Relaxed structures: BaHf on amorphous HfSiO4

The learned potential PET-MAD made the oxide and the electrode by melting and quenching. DFT then relaxed the atoms toward forces of 0.1 eV/Å.

A periodic stack of oxide and electrode (Ba14Hf33O76Si19), relaxed in r2SCAN:
142
Lattice="10.5 0 0 0 10.5 0 0 0 25.6823" pbc="T T T"
Si 10.191 1.407 0.104
O 7.195 7.074 0.112
O 1.133 0.741 0.513
O 6.568 2.512 0.635
O 5.844 9.413 0.578
O 1.774 8.599 0.819
Si 6.95 8.346 1.086
Hf 5.553 0.833 1.202
Hf 10.269 7.946 1.182
O 3.728 6.647 1.279
O 8.429 9.042 1.279
O 9.253 1.361 1.4
O 0.202 6.022 1.424
O 3.608 0.839 1.813
O 5.673 5.022 1.94
O 8.688 4.361 2.231
Hf 1.96 10.074 2.183
O 3.161 4.149 2.265
Si 4.129 5.476 2.265
Hf 6.857 3.608 2.387
Si 9.758 5.48 2.606
O 6.544 7.82 2.593
O 0.076 9.503 2.612
O 6.849 0.441 2.67
Hf 8.796 0.073 2.865
O 8.992 6.945 2.89
O 5.295 2.372 2.983
Hf 3.357 2.409 3.115
O 2.865 8.897 3.515
Si 7.709 7.612 3.698
O 1.759 1.037 3.752
O 4.121 5.952 3.815
O 0.065 5.168 3.971
O 8.229 9.015 4.298
O 9.014 1.245 4.523
O 6.95 3.919 4.54
O 7.288 6.571 4.848
Si 2.643 8.54 5.062
O 3.579 1.938 5.154
Si 2.271 0.983 5.333
Ba 6.235 1.219 5.315
O 1.236 7.742 5.326
Si 3.974 6.049 5.402
Si 6.811 5.182 5.548
Hf 0.747 5.803 5.667
O 3.842 7.651 5.739
Hf 9.961 2.377 5.831
O 2.629 5.305 5.921
O 2.607 9.978 5.851
O 5.288 5.41 6.095
O 1.097 1.459 6.346
Ba 9.575 9.255 6.591
O 10.16 4.214 6.726
O 7.677 5 6.908
O 9.868 6.621 7.008
Si 9.135 5.24 7.599
O 9.206 5.171 9.163
Ba 5.34 8.17 9.194
Ba 0.763 6.907 9.72
Ba 2.063 1.008 10.004
Ba 7.594 0.918 10.535
Ba 8.797 5.157 11.85
Ba 4.131 4.796 11.852
Hf 2.747 8.666 11.894
Hf 10.277 9.332 12.57
Hf 6.884 8.27 12.928
Hf 4.898 10.422 13.002
Hf 1.2 7.015 13.609
Ba 0.972 2.41 13.924
Hf 6.413 2.929 13.972
Hf 4.096 7.431 14.193
Hf 7.693 0.238 14.372
Hf 2.257 9.661 14.521
Hf 6.549 5.903 14.569
Hf 9.036 7.984 14.847
Hf 4.329 4.262 15.436
Hf 4.863 1.147 15.536
Hf 6.208 8.805 15.813
O 7.586 6.969 16.332
Ba 1.178 5.471 16.906
Ba 10.161 10.441 17.221
Ba 7.446 3.28 17.422
Si 7.294 7.042 17.936
O 6.417 8.418 18.091
Ba 3.404 8.597 18.238
Ba 2.994 2.185 18.429
O 6.507 5.782 18.541
O 8.734 7.165 18.697
O 2.834 6.072 19.231
Hf 4.745 5.151 19.254
O 0.473 8.529 19.285
Hf 6.837 10.091 19.349
O 5.529 3.299 19.567
Si 9.955 7.34 19.713
O 4.86 10.378 19.747
O 0.286 5.954 19.777
Si 1.783 5.551 20.376
O 0.715 1.289 20.541
O 7.086 1.271 20.487
O 1.816 3.943 20.475
Hf 9.182 1.868 20.604
O 7.992 3.521 20.57
O 2.56 9.719 20.623
Si 6.53 2.822 20.757
O 7.118 8.758 20.777
Hf 0.531 9.815 20.92
Si 3.837 0.155 20.987
O 3.362 1.695 20.992
O 4.572 5.363 21.202
O 9.49 7.808 21.237
O 1.994 6.246 21.83
Si 7.978 8.084 21.938
O 9.433 0.312 22.028
Hf 1.778 2.536 21.978
O 5.898 2.849 22.223
O 10.197 2.991 22.477
O 7.464 6.672 22.492
O 4.51 10.377 22.455
O 0.907 8.937 22.712
Hf 3.854 5.258 23.029
O 2.842 3.628 23.162
O 8.135 9.027 23.269
Si 8.675 0.05 23.43
O 2.276 0.912 23.446
Hf 0.926 6.922 23.503
Si 3.82 0.432 23.819
O 7.583 1.135 23.8
Si 9.663 3.822 23.817
O 10.274 5.3 23.835
O 8.014 4.065 24.035
O 4.955 6.988 23.967
Hf 6.381 2.69 24.133
O 5.414 4.522 24.233
Hf 6.753 6.037 24.192
O 2.513 6.088 24.408
Hf 1.331 9.66 24.545
O 9.813 0.213 24.634
O 4.819 1.36 24.715
O 3.439 9.676 24.79
O 10.342 8.027 24.922
O 10.159 2.846 25.066
Hf 3.479 7.624 25.253

A periodic stack of oxide and electrode (Ba14Hf33O76Si19), relaxed in r2SCAN:
142
Lattice="10.5 0 0 0 10.5 0 0 0 25.1995" pbc="T T T"
O 1.485 7.009 0.037
O 3.553 4.783 0.149
O 4.802 0.139 0.294
O 8.453 0.355 0.291
O 1.06 3.831 0.289
O 2.224 9.823 0.25
O 3.199 2.12 0.575
Si 2.582 3.675 0.772
O 7.008 8.002 0.868
Hf 0.861 8.707 1.043
Hf 5.247 8.727 0.991
O 9.481 2.479 1.449
Hf 8.292 6.679 1.488
Si 9.259 0.893 1.598
O 9.08 4.815 1.804
O 0.127 0.073 1.89
Hf 4.652 1.457 1.882
O 5.647 3.143 2.103
O 2.735 3.755 2.406
O 5.979 10.35 2.424
O 4.324 7.73 2.471
O 9.657 7.905 2.46
O 6.736 5.736 2.602
O 8.354 0.844 2.976
O 2.05 8.926 3.044
Si 6.261 4.254 3.112
O 3.422 0.977 3.318
Hf 9.456 3.565 3.326
O 0.774 2.308 3.639
Si 1.716 3.698 3.639
O 0.575 4.821 3.566
Si 7.099 10.491 3.593
Si 3.379 8.22 3.689
Hf 1.389 0.292 3.815
O 7.512 3.549 3.854
Si 9.354 8.455 4.016
O 7.765 9.012 3.952
O 5.134 4.593 4.297
O 10.336 9.624 4.487
O 4.332 9.179 4.568
O 3.026 7.006 4.745
O 6.388 0.672 4.86
O 9.21 7.13 4.949
O 2.589 3.745 4.988
Ba 6.129 7.122 4.99
Hf 4.294 0.523 5.437
O 9.511 3.915 5.447
Si 4.121 4.011 5.456
O 2.224 0.506 5.561
O 4.645 2.595 6.009
Hf 10.005 5.659 6.093
Si 2.909 6.602 6.351
O 3.98 5.308 6.471
Ba 7.401 2.619 6.593
O 1.382 6.147 6.663
O 4.484 10.151 7.133
O 3.527 7.723 7.333
Ba 1.372 1.764 7.713
Si 3.744 9.213 8.33
Ba 6.382 6.233 9.124
Ba 0.65 5.884 9.83
Ba 9.521 9.729 10.103
Hf 3.928 3.086 10.214
Hf 8.904 3.064 10.177
Hf 3.385 0.221 10.58
Hf 6.197 1.225 10.764
Hf 1.145 2.301 11.606
Hf 5.805 8.846 11.868
Hf 6.613 3.934 11.963
Hf 7.987 6.752 12.525
Hf 8.508 1.667 12.553
Hf 4.106 2.218 12.748
Hf 9.557 4.286 12.798
Ba 3.39 5.797 12.864
Hf 8.267 9.402 13.473
Ba 2.249 9.697 13.684
Hf 5.992 0.455 14.061
Hf 6.091 7.981 14.599
Ba 6.872 4.285 15.468
Ba 9.78 1.674 15.614
Ba 9.765 7.037 16.066
Ba 3.446 2.698 16.351
Ba 3.855 6.916 17.672
O 0.096 0.642 18.143
O 0.208 8.393 18.126
Ba 6.353 10.41 18.292
O 10.085 3.228 18.647
O 7.652 4.319 18.685
O 9.837 5.912 18.729
O 4.658 2.215 18.933
Si 10.369 9.736 18.962
O 1.991 2.162 19.053
Si 0.373 1.924 19.186
Si 9.162 4.508 19.201
Hf 5.798 3.917 19.396
O 8.806 9.544 19.463
Si 3.387 1.718 19.829
O 4.556 5.323 19.938
Hf 0.401 7.229 19.904
O 2.421 7.566 19.883
O 3.416 0.123 20.035
O 0.779 9.408 20.3
O 10.28 1.259 20.524
O 9.262 4.495 20.837
O 1.151 5.55 20.856
O 7.073 7.494 21.03
O 6.666 10.392 21.081
O 3.47 2.594 21.172
O 6.506 3.544 21.209
Hf 3.224 6.143 21.246
Hf 8.299 9.041 21.321
Hf 2.71 9.181 21.294
O 4.466 7.921 21.473
O 0.845 3.124 21.684
Si 0.152 4.541 21.684
O 9.806 7.638 21.66
Si 5.905 7.503 22.151
Hf 0.42 1.32 22.419
O 1.998 7.465 22.618
Si 6.024 10.378 22.568
Si 3.261 3.121 22.688
O 2.933 4.7 22.715
O 1.78 10.327 22.691
O 9.141 10.379 22.74
O 4.419 10.464 22.711
O 5.76 6.049 22.884
Hf 6.268 4.081 23.048
O 6.485 8.821 23.044
O 10.394 5.07 23.192
O 2.195 2.138 23.442
O 4.69 2.921 23.437
O 6.891 0.937 23.496
Hf 0.108 7.181 23.64
O 9.577 2.038 23.829
Si 8.464 0.805 23.931
Hf 3.178 6.397 24.195
Hf 3.182 0.525 24.293
O 7.729 3.867 24.287
O 4.374 7.838 24.698
O 10.131 8.747 24.73
O 9.192 6.225 24.974
Hf 9.584 4.098 25.088

A periodic stack of oxide and electrode (Ba14Hf33O76Si19), relaxed in r2SCAN:
142
Lattice="10.5 0 0 0 10.5 0 0 0 25.1268" pbc="T T T"
O 5.125 9.868 0.15
O 3.114 5.605 0.156
Hf 0.673 2.81 0.389
O 9.329 2.213 0.558
Hf 9.76 6.228 0.778
Si 1.504 8.867 0.791
O 0.812 7.462 1.136
O 7.585 9.918 1.071
O 5.124 7.322 1.21
Si 4.638 8.874 1.345
O 3.027 8.899 1.396
O 0.69 10.042 1.609
O 8.343 7.149 1.708
Hf 4.04 5.795 1.758
O 7.114 2.786 2.013
O 1.703 2.483 2.05
O 10.319 4.644 2.063
O 4.231 3.573 2.217
Si 5.808 3.424 2.734
Hf 7.58 8.668 2.662
O 5.443 9.276 2.704
Si 3.071 2.453 2.817
O 3.861 1.073 2.856
O 6.029 5.053 2.966
Si 0.057 10.186 3.104
O 9.836 1.112 3.335
O 2.862 6.296 3.271
O 9.426 9.057 3.441
Si 10.062 4.836 3.63
Hf 8.036 1.744 3.755
O 7.145 0.017 4.022
O 8.479 4.859 3.981
O 5.829 2.472 4.053
O 0.275 6.244 4.118
Hf 5.084 0.263 4.192
O 7.192 7.199 4.246
O 1.23 10.022 4.231
O 2.846 3 4.332
Si 7.019 5.6 4.26
Si 1.867 6.423 4.522
O 0.254 3.696 4.577
O 3.816 9.397 4.805
Si 1.722 3.636 5.295
Si 2.3 9.384 5.267
O 1.855 7.792 5.386
O 6.369 4.888 5.545
O 7.96 2.312 5.58
O 2.17 5.199 5.58
Ba 9.409 7.937 5.9
O 4.986 1.072 6.137
Hf 5.971 3 6.264
O 1.637 2.799 6.654
O 2.169 10.162 6.69
Hf 3.18 1.577 7.307
O 4.398 3.282 7.44
Ba 9.63 2.385 7.565
Ba 3.1 5.574 8.37
Ba 6.409 10.017 8.391
Hf 1.591 9.44 8.648
Ba 5.454 3.029 10.106
Hf 2.238 1.147 10.271
Ba 9.682 6.707 10.437
Hf 9.828 0.094 10.512
Hf 4.013 8.925 10.616
Hf 5.904 6.962 11.435
Hf 1.57 9.211 11.843
Hf 2.939 6.444 12.04
Hf 6.624 9.84 12.051
Ba 8.736 2.998 12.231
Hf 2.392 3.5 12.155
Hf 3.915 0.848 12.59
Hf 9.328 9.22 12.928
Hf 0.863 1.139 13.073
Hf 4.411 8.485 13.544
Hf 7.291 7.545 13.854
Ba 5.344 4.608 14.149
Ba 0.408 5.352 14.767
Ba 7.074 0.115 15.408
Ba 0.969 9.014 15.641
Ba 2.994 1.95 16.216
O 1.179 6.682 17.004
Ba 3.908 6.711 17.435
Si 0.583 6.842 18.48
Ba 6.904 2.689 18.611
O 10.478 8.356 18.62
O 10.04 5.681 18.982
O 3.104 0.538 19.085
O 5.808 10.117 19.063
O 8.481 9.975 19.217
O 0.525 0.237 19.472
O 1.527 2.746 19.544
O 1.788 6.533 19.573
O 3.857 8.427 19.599
Si 10.002 9.492 19.702
Si 4.242 9.984 19.683
Si 1.785 1.189 19.88
Si 7.104 9.391 19.864
O 6.754 4.736 20.07
O 7.114 7.79 20.093
Hf 0.956 4.591 20.376
O 9.398 3.74 20.523
Hf 8.38 5.771 20.5
O 5.123 2.477 20.701
O 7.564 1.83 20.98
Hf 4.954 4.438 21
Hf 3.177 7.176 21.19
O 9.868 8.844 21.167
O 4.355 10.475 21.227
O 2.775 5.057 21.291
O 6.824 9.843 21.42
O 1.99 1.085 21.552
Si 8.824 2.604 21.56
O 10.354 6.039 21.632
O 5.02 6.427 21.552
O 2.005 8.913 21.625
O 9.977 1.492 21.784
Hf 5.897 1.158 21.98
Hf 6.319 7.919 22.213
O 1.092 3.505 22.251
O 7.692 6.498 22.375
Si 0.874 1.904 22.471
Hf 0.416 7.886 22.628
O 4.33 8.474 22.79
Hf 3.09 9.958 22.93
O 8.475 3.23 23.036
O 4.175 3.948 22.996
O 2.067 6.76 22.952
Hf 9.077 5.296 23.232
O 4.246 1.296 23.396
Hf 2.352 4.848 23.524
O 6.986 8.748 23.872
O 6.944 0.925 23.971
O 0.961 1.459 23.986
Si 4.227 2.772 24.149
O 9.759 7.144 24.068
O 1.604 9.174 24.287
O 0.453 4.613 24.525
O 2.768 3.064 24.787
Si 6.738 10.014 24.822
Hf 7.638 2.9 24.99
O 5.549 3.031 25.02
O 8.168 4.834 25.071

A periodic stack of oxide and electrode (Ba14Hf33O76Si19), relaxed in r2SCAN:
142
Lattice="10.5 0 0 0 10.5 0 0 0 25.2284" pbc="T T T"
O 3.638 3.843 0.01
O 8.983 2.21 0.085
Si 0.076 2.25 0.345
O 1.949 5.694 0.303
O 9.779 7.236 0.361
Hf 4.402 2.081 0.467
O 6.321 2.472 0.652
O 3.588 10.428 0.776
O 0.706 0.855 0.879
O 7.225 7.533 0.917
Si 7.836 2.933 1.015
O 8.127 4.515 0.951
Hf 1.2 7.352 1.082
O 4.636 6.085 1.313
O 0.517 3.36 1.421
O 9.581 9.555 1.628
Hf 2.336 4.194 1.718
Hf 8.651 6.175 1.91
O 3.162 2.343 2.089
Si 0.358 10.378 2.118
O 1.68 9.287 2.218
Si 3.324 9.728 2.208
O 4.418 8.587 2.411
O 8.157 2.218 2.481
O 0.058 6.361 2.568
O 6.761 10.295 2.752
Si 4.217 6.055 2.859
O 2.593 6.508 2.926
O 4.038 4.452 3.133
Si 7.131 1.262 3.329
O 8.036 7.604 3.44
O 0.252 0.664 3.527
O 8.136 4.965 3.535
Hf 6.103 8.542 3.468
O 3.515 0.169 3.565
O 5.774 2.075 3.601
O 1.562 4.167 3.686
O 5.315 6.645 3.875
Hf 3.892 2.619 4.104
Hf 0.214 2.683 4.175
Hf 1.056 5.983 4.417
O 8.06 1.005 4.668
O 2.068 2.078 4.952
Si 8.642 7.632 4.972
Si 8.359 4.828 5.107
O 10.24 7.554 5.107
O 5.079 9.11 5.111
Si 3.925 10.252 5.127
O 9.996 4.509 5.215
O 7.795 8.958 5.485
O 4.54 3.672 5.746
Hf 0.812 0.529 5.802
O 4.549 1.11 5.756
O 8.034 6.332 5.792
Si 8.117 0.021 5.964
O 7.482 3.824 6.037
O 2.213 6.154 5.962
O 2.609 9.827 5.956
Ba 4.879 6.158 6.463
Hf 5.975 2.522 6.582
O 9.595 10.386 6.618
O 7.078 0.662 7.016
Ba 2.19 3.597 7.352
Ba 1.193 8.036 7.595
Ba 4.906 10.05 8.278
Ba 8.344 4.862 8.774
Ba 8.998 0.927 9.234
Hf 5.021 3.001 9.838
Hf 3.257 5.655 10.468
Hf 0.25 6.45 10.613
Hf 2.716 0.886 10.831
Hf 1.081 3.77 11.043
Hf 5.962 5.544 11.343
Hf 4.092 8.522 11.37
Hf 1.284 8.825 11.763
Hf 5.401 0.702 11.92
Hf 7.072 3.029 11.934
Ba 8.072 8.612 11.879
Hf 3.782 3.265 12.479
Hf 9.115 5.017 12.483
Hf 1.792 5.864 12.953
Hf 3.076 10.332 13.499
Ba 0.106 1.968 13.862
Ba 5.086 7.09 14.476
Ba 6.011 2.139 15.253
Ba 10.259 7.826 15.319
Ba 2.134 4.885 17.385
Ba 3.167 9.675 17.893
O 9.399 8.546 18.149
Si 0.186 7.511 18.702
O 7.488 10.298 18.736
O 5.83 1.824 18.962
O 9.941 0.594 19.134
O 3.77 3.582 19.058
Si 8.982 9.783 19.129
O 1.194 8.726 19.357
Si 6.356 0.455 19.693
O 2.245 0.859 19.663
O 0.882 3.997 19.682
O 5.156 9.857 19.828
Si 5.071 3.008 19.885
O 9.945 6.699 20.049
Ba 8.786 2.864 20.06
Hf 2.398 2.714 20.407
O 6.216 4.019 20.389
Hf 0.819 10.324 20.571
O 9.329 9.29 20.675
O 2.369 6.086 20.797
O 4.381 7.608 20.787
O 6.972 0.815 21.13
O 4.286 2.312 21.124
O 6.898 8.305 21.069
Si 5.389 8.82 21.119
Hf 0.572 5.413 21.171
O 0.619 1.699 21.571
Si 3.562 6.584 21.729
O 7.929 5.744 21.827
Hf 8.591 7.616 21.838
O 1.953 3.777 22.157
O 9.964 3.968 22.229
O 1.584 9.452 22.255
Hf 6.396 4.649 22.399
O 4.463 5.397 22.374
O 5 9.601 22.48
Si 0.641 2.939 22.645
O 0.198 7.076 22.553
O 6.75 2.838 22.998
Hf 6.228 0.887 23.091
O 3.066 7.309 23.114
Si 0.655 8.515 23.207
O 9.682 9.193 23.406
O 7.67 7.697 23.712
O 4.47 1.057 24.005
O 0.798 2.46 24.148
Hf 3.513 9.13 24.206
O 6.135 5.606 24.303
O 7.334 10.393 24.385
O 5.117 7.9 24.566
O 1.426 8.663 24.64
Hf 3.88 6.012 24.716
Si 6.52 7.119 24.704
Hf 8.61 9.034 25.124

A periodic stack of oxide and electrode (Ba14Hf33O76Si19), relaxed in r2SCAN:
142
Lattice="10.5 0 0 0 10.5 0 0 0 25.6869" pbc="T T T"
O 9.828 7.667 0.005
O 3.46 0.846 0.124
O 1.544 9.563 0.066
O 4.192 8.466 0.325
O 9.887 3.015 0.539
Hf 7.939 6.563 0.475
O 6.76 4.875 0.584
Si 5.477 3.981 0.886
O 8.84 0.236 1.172
O 4.1 4.901 1.218
Hf 0.635 6.811 1.583
Si 1.58 9.911 1.633
O 2.769 6.832 1.724
Si 4.44 9.006 1.912
O 5.779 9.905 1.87
Hf 9.668 1.873 2.099
O 1.097 0.883 2.154
O 5.602 3.002 2.164
O 9.454 5.938 2.248
O 7.194 7.287 2.154
Hf 7.634 9.319 2.198
O 1.538 4.744 2.349
O 0.499 8.824 2.252
O 3.041 9.725 2.297
Si 3.027 5.365 2.413
O 8.079 2.658 2.933
O 4.683 7.896 3.064
Si 6.666 3.333 3.347
O 6.632 4.913 3.591
O 1.065 6.879 3.638
O 0.247 2.819 3.817
Hf 7.984 6.333 3.942
O 8.537 8.482 3.867
O 3.622 5.273 3.955
Hf 0.216 5.008 4.083
Hf 1.396 1.218 4.223
O 3.373 1.392 4.352
Hf 10.467 8.445 4.362
O 6.269 2.591 4.733
Hf 4.757 7.326 4.922
O 1.66 9.633 4.883
O 9.698 6.6 5.189
O 6.609 7.055 5.38
Si 3.129 4.872 5.562
Hf 4.703 1.804 5.656
Ba 8.762 2.342 5.739
O 1.518 4.74 5.654
O 4.521 8.991 5.936
O 3.824 3.539 6.169
O 0.947 1.074 6.324
O 3.744 6.185 6.278
Si 1.132 9.947 6.422
O 10.315 8.996 6.458
Ba 7.558 9.068 6.809
O 4.081 0.721 7.265
Si 3.933 9.593 7.347
O 2.258 9.423 7.487
Ba 0.149 6.393 7.818
Ba 2.204 2.326 8.461
O 4.592 8.824 8.566
Ba 5.458 6.295 8.789
Ba 7.687 1.998 10.085
Ba 2.626 8.7 10.455
Hf 0.122 4.025 10.732
Hf 2.677 5.23 10.763
Hf 9.112 8.842 10.993
Hf 0.35 1.082 11.781
Hf 8.005 5.801 11.814
Ba 4.363 1.362 12.395
Hf 6.477 8.244 12.39
Hf 4.909 5.33 12.519
Hf 0.425 6.159 12.552
Hf 8.252 0.347 13.014
Hf 1.879 3.671 13.094
Hf 9.489 3.18 13.17
Hf 6.783 3.462 13.715
Hf 9.114 8.087 13.678
Hf 6.81 6.28 14.548
Ba 3.307 7.55 14.785
Ba 0.615 0.562 15.218
Ba 4.34 3.574 16.237
Ba 9.916 5.304 16.235
Ba 7.317 9.398 16.386
Hf 6.829 6.031 18.04
O 8.574 7.38 17.959
O 8.204 4.566 18.378
O 5.138 4.98 18.397
O 9.614 9.77 18.625
Si 9.375 8.203 19.079
O 1.761 0.763 19.391
O 9.499 2.492 19.484
O 6.32 7.232 19.543
O 0.321 7.544 19.464
O 3.53 2.787 19.579
Hf 10.331 0.748 19.743
Si 8.944 4.003 19.698
Hf 3.788 4.743 19.77
O 2.195 5.938 19.892
O 10.219 4.974 19.988
Si 2.836 1.544 20.337
Si 0.672 6.209 20.363
O 8.573 8.217 20.488
Si 6.982 8.051 20.753
O 6.263 9.494 20.787
O 3.937 0.484 20.88
O 7.956 4.071 20.979
Ba 3.118 8.223 21.234
O 4.569 6.019 21.269
O 10.289 0.127 21.546
O 6.735 1.801 21.563
O 1.924 2.105 21.583
O 0.689 6.593 21.938
Hf 5.558 0.341 22.017
Si 7.171 3.248 22.133
O 3.211 4.205 22.089
O 6.854 7.461 22.267
O 5.816 4.041 22.502
Si 4.578 5.049 22.561
Si 2.104 3.204 22.763
O 0.671 3.825 23.094
Si 0.321 10.333 23.052
O 1.947 10.256 23.06
O 4.993 9.011 23.3
O 8.06 3.043 23.447
O 10.271 8.825 23.488
O 4.549 1.021 23.632
Si 6.474 8.293 23.625
Hf 0.376 6.909 23.923
O 2.49 7.764 23.946
O 7.471 9.572 23.892
O 4.362 5.638 24.018
O 10.072 0.75 24.164
O 2.712 2.768 24.186
Hf 9.674 3.571 24.377
O 9.376 5.529 24.464
Hf 3.238 9.775 24.544
Si 3.985 1.985 24.821
O 6.614 7.249 24.824
Hf 9.07 9.584 25.154
O 5.072 3.04 25.321
O 1.432 6.017 25.435
Hf 3.372 6.655 25.378

A periodic stack of oxide and electrode (Ba14Hf33O76Si19), relaxed in r2SCAN:
142
Lattice="10.5 0 0 0 10.5 0 0 0 25.5166" pbc="T T T"
Si 6.291 6.639 0.113
Si 3.603 4.038 0.222
O 7.208 5.292 0.17
Si 2.757 9.87 0.209
Si 6.774 3.718 0.255
O 7.131 7.972 0.297
O 3.096 8.273 0.264
O 3.046 5.576 0.481
O 0.113 5.991 0.644
Si 10.2 10.227 0.785
O 3.873 0.286 0.933
O 6.647 0.28 0.874
O 1.365 10.242 1.069
Si 3.526 6.968 1.173
O 5.143 6.696 1.304
O 9.513 8.9 1.346
O 7.232 3.085 1.646
O 3.426 3.253 1.629
Si 5.253 0.237 1.806
O 9.772 0.93 1.777
Hf 7.624 8.988 1.969
O 0.632 3.032 2.223
O 5.425 9.188 2.28
Hf 0.252 5 2.396
Hf 8.95 2.749 2.594
O 3.084 7.317 2.686
Hf 1.126 1.162 2.949
O 5.159 1.129 3.1
Si 3.288 3.476 3.217
O 7.205 7.408 3.165
O 2.292 4.718 3.494
O 7.739 10.256 3.539
O 9.249 4.504 3.725
Hf 4.953 7.886 3.743
O 2.724 2.058 3.844
O 1.41 10.017 4.021
O 4.659 3.559 4.105
O 0.535 6.38 4.054
O 4.637 6.038 4.25
O 10.361 1.75 4.375
O 7.795 2.311 4.438
Hf 2.587 6.398 4.746
Si 7.58 0.704 4.818
Si 7.466 7.199 4.775
Hf 4.569 1.602 5.041
O 3.472 8.303 5.063
O 7.143 5.658 5.185
O 8.952 7.705 5.165
O 6.257 8.114 5.348
Si 10.28 6.803 5.442
Hf 8.489 4.045 5.535
O 6.2 0.586 5.661
Hf 5.198 4.735 5.774
Hf 1.96 9.571 5.804
O 8.741 0.338 5.928
Si 10.024 1.355 5.931
O 3.439 0.367 6.123
O 1.053 7.639 6.071
O 9.798 5.546 6.334
O 3.343 5.51 6.365
O 4.608 2.915 6.577
O 0.715 0.538 6.67
O 9.562 2.71 6.695
Ba 5.32 9.152 7.555
Ba 2.524 2.061 8.195
Ba 6.739 2.399 8.272
Ba 9.082 5.613 8.917
Ba 9.67 10.122 9.045
Ba 3.142 6.484 9.122
Hf 6.01 0.066 10.724
Hf 7.565 7.913 10.845
Hf 4.396 2.786 11.379
Hf 6.028 5.313 11.504
Hf 2.962 10.261 11.537
Hf 0.152 8.237 11.891
Hf 7.219 2.467 12.103
Ba 10.392 4.296 12.116
Hf 5.056 8.147 12.184
Hf 0.402 0.583 12.511
Hf 3.286 5.427 12.495
Hf 8.289 10.079 12.489
Hf 5.261 0.714 13.452
Hf 2.657 2.211 13.574
Hf 5.246 3.743 13.959
Ba 7.765 6.898 14.378
Ba 2.475 8.933 14.704
Ba 8.888 1.817 15.566
Ba 1.672 5.107 15.986
Ba 4.025 2.16 17.289
O 9.41 4.195 18.523
O 9.028 6.927 18.947
O 10.034 1.301 18.951
Hf 0.525 3.071 19.103
Ba 1.404 9.756 19.131
Si 8.61 5.317 19.317
O 2.245 1.78 19.408
O 6.991 5.295 19.404
Ba 6.423 8.535 19.376
O 3.991 3.68 19.953
O 7.795 0.432 20.126
Si 9.285 1.094 20.393
O 6.199 2.499 20.354
Si 9.684 7.091 20.477
Si 2.929 2.665 20.591
O 0.732 7.482 20.562
Hf 5.718 4.432 20.702
O 9.334 5.515 20.835
Si 6.603 1.127 21.035
O 1.598 3.588 21.017
O 9.161 2.568 21.078
O 5.457 10.485 21.128
O 10.117 0.06 21.303
O 8.741 8.14 21.269
O 4.583 5.773 21.804
O 2.069 9.674 21.788
O 3.381 1.806 21.891
O 6.447 7.611 22.072
O 6.978 4.405 22.241
Hf 2.023 7.579 22.163
O 7.272 1.469 22.506
Hf 3.897 10.405 22.469
Si 5.101 6.97 22.739
Si 7.919 8.021 22.694
O 3.944 8.143 22.742
Hf 8.401 3.308 22.809
Hf 1.361 3.649 23.089
O 1.538 5.828 23.087
Hf 0.545 10.411 23.09
O 0.54 1.885 23.187
O 7.792 9.449 23.39
O 0.591 8.197 23.463
O 9.996 4.373 23.609
O 8.583 6.886 23.6
O 5.211 0.19 23.932
O 2.458 10.337 24.204
Hf 7.028 0.498 24.334
Hf 10.371 6.346 24.276
O 5.419 6.582 24.26
O 2.688 3.49 24.537
O 7.493 2.721 24.637
O 9.848 0.021 24.77
O 5.176 3.781 25.414
